Relaxed surfaces of Mo4N2PdAu (P2/m)

Miller indices refer to the conventional cell with roughly a = 5.0 Å, b = 2.9 Å, c = 14.6 Å, beta = 89.7°. A slab's termination, or an adsorbate's site, needn't be the most stable one. Unless it was free, the lattice is the bulk crystal's, which may come from another functional.

A (001) slab (2 Au, 8 Mo, 4 N and 2 Pd atoms), relaxed in RPBE:
16
Lattice="2.8994 0 0 0 5.0031 0 0 0 27.0039" pbc="T T F"
Au 1.45 0.833 7.226
Pd 0 3.335 7.372
Mo 0 1.643 9.551
Mo 1.45 4.17 9.553
N 1.45 0.828 10.945
N 0 3.325 10.93
Mo 1.45 4.157 12.348
Mo 0 1.659 12.351
Mo 1.45 0.846 14.656
Mo 0 3.344 14.653
N 0 1.678 16.074
N 1.45 4.176 16.059
Mo 1.45 0.834 17.451
Mo 0 3.36 17.453
Pd 0 1.668 19.632
Au 1.45 4.17 19.778

A (001) slab with H added as an adsorbate (4 Au, 1 H, 16 Mo, 8 N and 4 Pd atoms), relaxed in RPBE with the first 24 atoms held:
33
Lattice="2.8994 5.0031 0 -2.8994 5.0031 0 0 0 27.0039" pbc="T T F"
Au -1.45 5.836 5.976
Au 1.45 5.836 5.976
Pd 0 3.335 6.122
Pd 0 8.338 6.122
Mo 0 1.643 8.301
Mo -1.45 4.17 8.303
Mo 1.45 4.17 8.303
Mo 0 6.646 8.301
N 0 3.325 9.68
N -1.45 5.831 9.695
N 1.45 5.831 9.695
N 0 8.328 9.68
Mo 0 1.659 11.101
Mo -1.45 4.157 11.098
Mo 1.45 4.157 11.098
Mo 0 6.662 11.101
Mo 0 3.344 13.403
Mo -1.45 5.849 13.406
Mo 1.45 5.849 13.406
Mo 0 8.347 13.403
N 0 1.678 14.824
N -1.45 4.176 14.809
N 1.45 4.176 14.809
N 0 6.681 14.824
Mo -0.011 3.357 16.193
Mo -1.45 5.839 16.208
Mo 1.449 5.847 16.194
Mo 0.011 8.36 16.193
Pd 0.027 1.7 18.425
Pd -0.028 6.702 18.425
Au -1.45 4.189 18.534
Au 1.449 4.21 18.508
H -1.45 7.44 19.377

A (001) slab with H added as an adsorbate (4 Au, 1 H, 16 Mo, 8 N and 4 Pd atoms), relaxed in RPBE with the first 24 atoms held:
33
Lattice="2.8994 5.0031 0 -2.8994 5.0031 0 0 0 27.0039" pbc="T T F"
Au -1.45 5.836 5.976
Au 1.45 5.836 5.976
Pd 0 3.335 6.122
Pd 0 8.338 6.122
Mo 0 1.643 8.301
Mo -1.45 4.17 8.303
Mo 1.45 4.17 8.303
Mo 0 6.646 8.301
N 0 3.325 9.68
N -1.45 5.831 9.695
N 1.45 5.831 9.695
N 0 8.328 9.68
Mo 0 1.659 11.101
Mo -1.45 4.157 11.098
Mo 1.45 4.157 11.098
Mo 0 6.662 11.101
Mo 0 3.344 13.403
Mo -1.45 5.849 13.406
Mo 1.45 5.849 13.406
Mo 0 8.347 13.403
N 0 1.678 14.824
N -1.45 4.176 14.809
N 1.45 4.176 14.809
N 0 6.681 14.824
Mo 0.01 3.357 16.198
Mo -1.451 5.843 16.201
Mo 1.45 5.838 16.187
Mo -0.009 8.361 16.197
Pd 0.015 1.666 18.436
Pd -0.011 6.67 18.435
Au -1.448 4.153 18.547
Au 1.452 4.178 18.501
H -1.449 5.941 19.335

A (001) slab with H added as an adsorbate (4 Au, 1 H, 16 Mo, 8 N and 4 Pd atoms), relaxed in RPBE with the first 24 atoms held:
33
Lattice="2.8994 5.0031 0 -2.8994 5.0031 0 0 0 27.0039" pbc="T T F"
Au -1.45 5.836 5.976
Au 1.45 5.836 5.976
Pd 0 3.335 6.122
Pd 0 8.338 6.122
Mo 0 1.643 8.301
Mo -1.45 4.17 8.303
Mo 1.45 4.17 8.303
Mo 0 6.646 8.301
N 0 3.325 9.68
N -1.45 5.831 9.695
N 1.45 5.831 9.695
N 0 8.328 9.68
Mo 0 1.659 11.101
Mo -1.45 4.157 11.098
Mo 1.45 4.157 11.098
Mo 0 6.662 11.101
Mo 0 3.344 13.403
Mo -1.45 5.849 13.406
Mo 1.45 5.849 13.406
Mo 0 8.347 13.403
N 0 1.678 14.824
N -1.45 4.176 14.809
N 1.45 4.176 14.809
N 0 6.681 14.824
Mo 0 3.344 16.224
Mo -1.451 5.844 16.193
Mo 1.451 5.844 16.193
Mo 0 8.345 16.179
Pd 0 1.604 18.434
Pd 0 6.651 18.369
Au -1.436 4.141 18.53
Au 1.436 4.141 18.53
H 0 0.036 19.466
